Relaxed structures: Fd-3m LuIr2(111) on P63mc CdSe(0001)B

3 cells of LuIr2(111) on 4 of CdSe(0001)B, with [11-2] along [11-20]; the film is strained by −4.9% and −4.9% in the plane and +5.0% along its normal. The learned potential PET-MAD placed the film on the substrate, for up to three pairs of terminations. DFT then relaxed up to 6 Å on each side of the interface, with the rest of the substrate held and the rest of the film rigid, and the same atoms of each slab alone.

The interface (28 Cd, 36 Ir, 18 Lu and 28 Se atoms), relaxed in r2SCAN+rVV10:
110
Lattice="8.6569 0 0 4.3285 7.4971 0 0 0 51.2" pbc="T T F"
Se 6.383 1.331 6.534
Cd 6.482 1.27 8.937
Cd 2.161 1.371 10.429
Cd 4.221 4.948 10.436
Cd 8.777 4.93 10.426
Se 8.476 2.395 10.547
Se 6.501 6.246 10.508
Se 10.818 6.468 10.543
Se 4.492 2.409 10.559
Cd 4.355 2.484 13.239
Cd 8.631 2.483 13.235
Cd 6.494 6.247 13.22
Cd 10.822 6.278 13.232
Se 2.164 1.25 14.069
Se 6.493 1.25 14.069
Se 4.329 4.998 14.069
Se 8.657 4.998 14.069
Cd 2.164 1.25 16.722
Cd 6.493 1.25 16.722
Cd 4.329 4.998 16.722
Cd 8.657 4.998 16.722
Se 4.329 2.499 17.593
Se 8.657 2.499 17.593
Se 6.493 6.248 17.593
Se 10.821 6.248 17.593
Cd 4.329 2.499 20.246
Cd 8.657 2.499 20.246
Cd 6.493 6.248 20.246
Cd 10.821 6.248 20.246
Se 2.164 1.25 21.118
Se 6.493 1.25 21.118
Se 4.329 4.998 21.118
Se 8.657 4.998 21.118
Cd 2.164 1.25 23.77
Cd 6.493 1.25 23.77
Cd 4.329 4.998 23.77
Cd 8.657 4.998 23.77
Se 4.329 2.499 24.642
Se 8.657 2.499 24.642
Se 6.493 6.248 24.642
Se 10.821 6.248 24.642
Cd 4.492 2.536 27.306
Cd 8.526 2.606 27.304
Cd 6.439 6.092 27.304
Cd 10.819 6.257 27.281
Se 2.162 1.253 27.595
Se 6.542 1.213 28.33
Se 4.266 4.967 28.294
Se 8.658 5.064 28.282
Cd 2.107 1.26 30.084
Cd 3.544 5.11 30.921
Cd 9.146 5.696 30.883
Cd 6.765 0.547 30.985
Se 4.295 2.251 31.509
Se 8.911 2.686 31.536
Se 6.258 6.375 31.504
Lu 6.482 3.718 32.75
Lu 2.179 1.212 33.084
Lu 10.806 6.185 33.285
Ir 8.02 6.245 33.4
Ir 7.832 1.284 33.462
Ir 3.653 3.816 33.454
Lu 5.072 1.185 34.198
Lu 9.395 3.661 34.233
Lu 5.045 6.171 34.197
Ir 7.185 4.83 35.398
Ir 2.947 2.336 35.566
Ir 11.512 7.396 35.616
Ir 0.721 1.165 35.66
Ir 5.05 3.66 35.778
Ir 9.336 6.103 35.803
Ir 2.899 4.865 35.89
Ir 7.19 7.319 35.909
Ir 7.247 2.373 36.003
Lu 5.062 1.155 37.46
Lu 9.401 3.657 37.476
Lu 5.048 6.177 37.451
Ir 2.156 1.237 37.963
Ir 6.494 3.776 37.99
Ir 10.824 6.222 37.992
Lu 7.96 1.181 38.624
Lu 3.631 3.68 38.624
Lu 7.96 6.179 38.624
Ir 5.805 2.371 40.12
Ir 10.134 4.87 40.12
Ir 5.805 7.369 40.12
Ir 3.659 1.147 40.185
Ir 7.988 3.647 40.185
Ir 3.659 6.146 40.185
Ir 1.501 2.352 40.499
Ir 5.83 4.851 40.499
Ir 10.158 7.35 40.499
Lu 7.939 1.213 41.921
Lu 3.611 3.712 41.921
Lu 7.939 6.211 41.921
Ir 5.036 1.278 42.476
Ir 9.365 3.777 42.476
Ir 5.036 6.276 42.476
Lu 2.156 1.241 43.277
Lu 6.484 3.74 43.277
Lu 10.813 6.239 43.277
Ir 8.645 0.003 44.712
Ir 6.498 1.242 44.675
Ir 4.317 2.502 44.712
Ir 8.646 2.485 44.656
Ir 2.169 3.741 44.675
Ir 4.318 4.984 44.656
Ir 8.645 5.001 44.712
Ir 6.498 6.24 44.675
Ir 8.646 7.483 44.656

The strained slab of Fd-3m LuIr2(111) alone (36 Ir and 18 Lu atoms), relaxed in r2SCAN+rVV10:
54
Lattice="8.6569 0 0 4.3285 7.4971 0 0 0 25.6" pbc="T T F"
Lu 2.15 1.25 6.855
Lu 6.477 3.747 6.856
Lu 10.81 6.254 6.85
Ir 7.948 1.325 7.459
Ir 3.616 3.825 7.459
Ir 7.948 6.321 7.46
Lu 5.02 1.209 8.207
Lu 9.351 3.712 8.202
Lu 5.023 6.206 8.206
Ir 2.804 2.357 9.495
Ir 7.137 4.853 9.497
Ir 11.462 7.352 9.491
Ir 9.284 1.133 9.836
Ir 4.957 3.633 9.833
Ir 9.286 6.133 9.84
Ir 7.173 2.365 9.914
Ir 2.846 4.866 9.914
Ir 7.173 7.365 9.91
Lu 5.04 1.165 11.456
Lu 9.368 3.663 11.453
Lu 5.041 6.162 11.455
Ir 2.16 1.253 11.99
Ir 6.488 3.752 11.991
Ir 10.817 6.252 11.992
Lu 7.952 1.181 12.631
Lu 3.624 3.68 12.631
Lu 7.952 6.179 12.631
Ir 5.798 2.371 14.127
Ir 10.127 4.87 14.127
Ir 5.798 7.369 14.127
Ir 3.652 1.148 14.192
Ir 7.98 3.647 14.192
Ir 3.652 6.146 14.192
Ir 1.494 2.352 14.506
Ir 5.822 4.851 14.506
Ir 10.151 7.35 14.506
Lu 7.932 1.213 15.928
Lu 3.604 3.712 15.928
Lu 7.932 6.211 15.928
Ir 5.029 1.278 16.483
Ir 9.357 3.777 16.483
Ir 5.029 6.276 16.483
Lu 2.149 1.241 17.284
Lu 6.477 3.74 17.284
Lu 10.806 6.239 17.284
Ir 8.638 0.003 18.719
Ir 6.49 1.242 18.682
Ir 4.31 2.502 18.719
Ir 8.639 2.485 18.663
Ir 2.162 3.741 18.682
Ir 4.311 4.984 18.663
Ir 8.638 5.001 18.719
Ir 6.49 6.24 18.682
Ir 8.639 7.483 18.663

The strained slab of Fd-3m LuIr2(111) alone (36 Ir and 18 Lu atoms), relaxed in r2SCAN+rVV10:
54
Lattice="8.6569 0 0 4.3285 7.4971 0 0 0 25.92" pbc="T T F"
Lu 4.618 1.453 6.659
Lu 8.599 4.189 6.666
Lu 4.406 6.488 6.685
Ir 2.256 2.795 7.112
Ir 6.769 0.218 8.109
Ir 8.817 1.731 8.109
Ir 4.313 3.872 8.138
Ir 6.424 5.416 8.141
Ir 2.338 0.443 8.18
Ir 8.719 6.534 8.205
Ir 6.593 2.77 8.335
Ir 10.852 5.117 8.274
Lu 4.423 1.519 9.838
Lu 4.419 6.558 9.84
Lu 8.73 4.038 9.863
Ir 1.523 1.611 10.339
Ir 5.83 4.122 10.38
Ir 10.194 6.583 10.364
Lu 7.308 1.532 11.029
Lu 2.984 4.03 11.02
Lu 7.315 6.533 11.022
Ir 0.824 0.254 12.484
Ir 5.152 2.753 12.484
Ir 9.481 5.253 12.484
Ir 3.004 1.526 12.565
Ir 7.333 4.025 12.565
Ir 11.661 6.524 12.565
Ir 5.172 0.247 12.823
Ir 9.5 2.746 12.823
Ir 5.172 5.245 12.823
Lu 7.318 1.547 14.265
Lu 2.989 4.046 14.265
Lu 7.318 6.545 14.265
Ir 4.411 1.618 14.871
Ir 8.739 4.117 14.871
Ir 4.411 6.616 14.871
Lu 1.557 1.541 15.493
Lu 5.886 4.04 15.493
Lu 10.214 6.539 15.493
Ir 3.724 0.243 16.959
Ir 5.932 1.518 16.982
Ir 8.053 2.742 16.959
Ir 10.261 4.016 16.982
Ir 3.724 5.241 16.959
Ir 5.932 6.516 16.982
Ir 8.094 0.223 17.391
Ir 3.765 2.722 17.391
Ir 8.094 5.221 17.391
Lu 1.505 1.653 18.898
Lu 5.833 4.152 18.898
Lu 10.162 6.651 18.898
Ir 7.279 1.667 19.297
Ir 2.951 4.166 19.297
Ir 7.279 6.665 19.297

The interface (28 Cd, 36 Ir, 18 Lu and 28 Se atoms), relaxed in r2SCAN+rVV10:
110
Lattice="8.6569 0 0 4.3285 7.4971 0 0 0 50.4" pbc="T T F"
Se 6.492 0.997 7.357
Se 2.164 1.26 7.396
Cd 4.493 2.607 7.366
Cd 8.494 2.604 7.369
Se 4.094 5.141 7.366
Se 8.878 5.14 7.366
Cd 6.485 6.068 7.372
Cd 6.494 1.196 9.988
Cd 4.28 5.027 9.998
Cd 8.703 5.027 9.997
Cd 2.165 1.254 10.071
Se 4.347 2.511 10.901
Se 8.636 2.511 10.901
Se 6.49 6.231 10.902
Se 10.819 6.251 10.966
Cd 4.329 2.499 13.567
Cd 8.657 2.499 13.567
Cd 6.493 6.248 13.567
Cd 10.821 6.248 13.567
Se 2.164 1.25 14.438
Se 6.493 1.25 14.438
Se 4.329 4.998 14.438
Se 8.657 4.998 14.438
Cd 2.164 1.25 17.091
Cd 6.493 1.25 17.091
Cd 4.329 4.998 17.091
Cd 8.657 4.998 17.091
Se 4.329 2.499 17.963
Se 8.657 2.499 17.963
Se 6.493 6.248 17.963
Se 10.821 6.248 17.963
Cd 4.329 2.499 20.615
Cd 8.657 2.499 20.615
Cd 6.493 6.248 20.615
Cd 10.821 6.248 20.615
Se 2.164 1.25 21.487
Se 6.493 1.25 21.487
Se 4.329 4.998 21.487
Se 8.657 4.998 21.487
Cd 2.164 1.25 24.14
Cd 6.493 1.25 24.14
Cd 4.329 4.998 24.14
Cd 8.657 4.998 24.14
Se 6.479 6.255 24.928
Se 10.833 6.251 24.855
Se 4.31 2.485 25.122
Se 8.668 2.508 25.194
Cd 9.533 6.504 27.086
Cd 6.918 6.299 27.632
Cd 4.422 2.597 27.83
Cd 8.701 2.35 27.871
Se 4.569 5.212 28.157
Se 6.45 1.005 28.475
Se 2.295 1.293 29.193
Cd 10.838 5.497 29.323
Se 7.658 4.185 29.86
Lu 5.299 5.578 30.843
Lu 5.516 0.667 31.088
Lu 9.816 3.104 31.228
Ir 2.478 0.554 31.654
Ir 6.79 3.005 31.819
Ir 11.183 5.553 31.885
Lu 8.309 5.641 32.426
Lu 8.356 0.615 32.593
Lu 4.058 3.172 32.573
Ir 4.059 0.624 33.778
Ir 1.878 1.913 33.901
Ir 8.366 3.153 33.958
Ir 6.2 4.428 33.957
Ir 4.057 5.669 33.986
Ir 10.508 6.887 34.046
Ir 6.183 1.93 34.306
Ir 10.559 4.411 34.349
Ir 6.232 6.944 34.309
Lu 8.337 5.619 35.744
Lu 8.327 0.624 35.803
Lu 4.013 3.118 35.795
Ir 5.38 0.545 36.339
Ir 9.727 3.018 36.325
Ir 5.434 5.543 36.336
Lu 2.544 0.615 36.966
Lu 6.872 3.114 36.966
Lu 11.201 5.613 36.966
Ir 6.901 0.648 38.527
Ir 4.718 1.924 38.462
Ir 2.572 3.147 38.527
Ir 9.047 4.423 38.462
Ir 6.901 5.646 38.527
Ir 4.718 6.922 38.462
Ir 9.071 1.943 38.841
Ir 4.742 4.442 38.841
Ir 9.071 6.941 38.841
Lu 2.524 0.583 40.263
Lu 6.852 3.082 40.263
Lu 11.181 5.581 40.263
Ir 8.278 0.518 40.818
Ir 3.949 3.017 40.818
Ir 8.278 5.516 40.818
Lu 5.397 0.555 41.619
Lu 9.726 3.054 41.619
Lu 5.397 5.553 41.619
Ir 1.082 0.554 43.017
Ir 7.559 1.81 42.997
Ir 5.411 3.053 43.017
Ir 3.231 4.309 42.997
Ir 9.739 5.552 43.017
Ir 7.559 6.808 42.997
Ir 3.23 1.793 43.054
Ir 7.558 4.292 43.054
Ir 11.887 6.791 43.054
